Relaxed structures: P-3m1 Ge2Sb2Te5(0001) on R-3m RbDyS2(0001)

2 cells of Ge2Sb2Te5(0001) on 2 of RbDyS2(0001), with [11-20] along [11-20]; the film is strained by −4.8% and −4.8% in the plane and +4.8% along its normal. The learned potential PET-MAD placed the film on the substrate, for up to three pairs of terminations. DFT then relaxed up to 6 Å on each side of the interface, with the rest of the substrate held and the rest of the film rigid, and the same atoms of each slab alone.

The interface (6 Dy, 8 Ge, 6 Rb, 12 S, 8 Sb and 20 Te atoms), relaxed in r2SCAN+rVV10:
60
Lattice="-2.0206 3.4999 0 -6.0619 -3.4999 0 0 0 71.68" pbc="T T F"
Rb -4.067 -0.015 6.655
S -6.06 -1.163 8.729
S -2.032 -1.171 8.704
Dy -4.064 -2.344 10.207
Dy -2.01 1.172 10.165
S -4.03 0.01 11.674
S -0.017 -0.007 11.673
Rb -6.062 -1.167 13.984
Rb -2.021 -1.167 13.984
S -4.041 -2.333 16.317
S -2.021 1.167 16.317
Dy -4.041 0 17.788
Dy 0 0 17.788
S -6.062 -1.167 19.259
S -2.021 -1.167 19.259
Rb -4.041 -2.333 21.593
Rb -2.021 1.167 21.593
S -6.051 -3.489 23.907
S -4.052 -0.002 23.904
Dy -6.08 -1.172 25.412
Dy -2.006 -1.153 25.374
S -4.035 -2.324 26.844
S -2.028 1.167 26.828
Rb -4.033 0.014 28.939
Te -3.966 -2.262 32.014
Te -1.905 1.263 31.965
Sb -1.922 -1.08 33.748
Sb -5.973 -1.086 33.845
Te -5.964 -3.414 35.874
Te -3.932 0.093 35.867
Ge -3.927 -2.237 37.636
Ge -1.906 1.263 37.636
Te -5.95 -1.072 39.433
Te -1.909 -1.072 39.433
Ge -5.948 -3.402 41.226
Ge -3.927 0.098 41.226
Te -3.93 -2.237 42.963
Te -1.909 1.263 42.963
Sb -5.95 -1.069 45.089
Sb -1.908 -1.069 45.089
Te -5.951 -3.404 46.881
Te -3.931 0.096 46.881
Te -3.926 -2.241 50.137
Te -1.906 1.258 50.137
Sb -5.949 -1.073 51.932
Sb -1.908 -1.073 51.932
Te -5.948 -3.407 54.066
Te -3.927 0.093 54.066
Ge -3.927 -2.237 55.8
Ge -1.906 1.263 55.8
Te -5.95 -1.072 57.597
Te -1.909 -1.072 57.597
Ge -5.948 -3.402 59.39
Ge -3.927 0.098 59.39
Te -3.932 -2.237 61.121
Te -1.911 1.263 61.121
Sb -5.954 -1.071 63.241
Sb -1.913 -1.071 63.241
Te -5.955 -3.406 65.039
Te -3.934 0.093 65.039

The slab of R-3m RbDyS2(0001) alone (6 Dy, 6 Rb and 12 S atoms), relaxed in r2SCAN+rVV10:
24
Lattice="-2.0206 3.4999 0 -6.0619 -3.4999 0 0 0 35.84" pbc="T T F"
Rb -4.067 -0.015 6.789
S -2.032 -1.171 8.839
S -6.06 -1.163 8.864
Dy -4.064 -2.344 10.342
Dy -2.01 1.172 10.3
S -4.03 0.01 11.809
S -0.017 -0.007 11.808
Rb -6.062 -1.167 14.118
Rb -2.021 -1.167 14.118
S -4.041 -2.333 16.451
S -2.021 1.167 16.451
Dy -4.041 0 17.923
Dy 0 0 17.923
S -6.062 -1.167 19.394
S -2.021 -1.167 19.394
Rb -4.041 -2.333 21.727
Rb -2.021 1.167 21.727
S -6.05 -3.492 24.06
S -4.055 -0.007 24.061
Dy -6.084 -1.178 25.55
Dy -2.002 -1.156 25.514
S -4.038 -2.33 27.014
S -2.024 1.166 26.994
Rb -4.024 0.012 29.006

The strained slab of P-3m1 Ge2Sb2Te5(0001) alone (8 Ge, 8 Sb and 20 Te atoms), relaxed in r2SCAN+rVV10:
36
Lattice="-2.0206 3.4999 0 -6.0619 -3.4999 0 0 0 46.08" pbc="T T F"
Te -3.951 -2.247 6.529
Te -1.93 1.253 6.529
Sb -5.975 -1.082 8.319
Sb -1.934 -1.082 8.319
Te -5.968 -3.411 10.418
Te -3.947 0.088 10.418
Ge -3.942 -2.242 12.164
Ge -1.921 1.258 12.164
Te -5.965 -1.077 13.961
Te -1.924 -1.077 13.961
Ge -5.963 -3.407 15.754
Ge -3.942 0.093 15.754
Te -3.945 -2.242 17.492
Te -1.924 1.258 17.492
Sb -5.964 -1.074 19.618
Sb -1.923 -1.074 19.618
Te -5.966 -3.409 21.41
Te -3.946 0.091 21.41
Te -3.941 -2.246 24.665
Te -1.921 1.253 24.665
Sb -5.964 -1.078 26.46
Sb -1.923 -1.078 26.46
Te -5.963 -3.412 28.594
Te -3.942 0.088 28.594
Ge -3.942 -2.242 30.328
Ge -1.921 1.258 30.328
Te -5.965 -1.077 32.125
Te -1.924 -1.077 32.125
Ge -5.963 -3.407 33.918
Ge -3.942 0.093 33.918
Te -3.946 -2.242 35.649
Te -1.926 1.258 35.649
Sb -5.969 -1.076 37.77
Sb -1.928 -1.076 37.77
Te -5.97 -3.412 39.567
Te -3.949 0.088 39.567
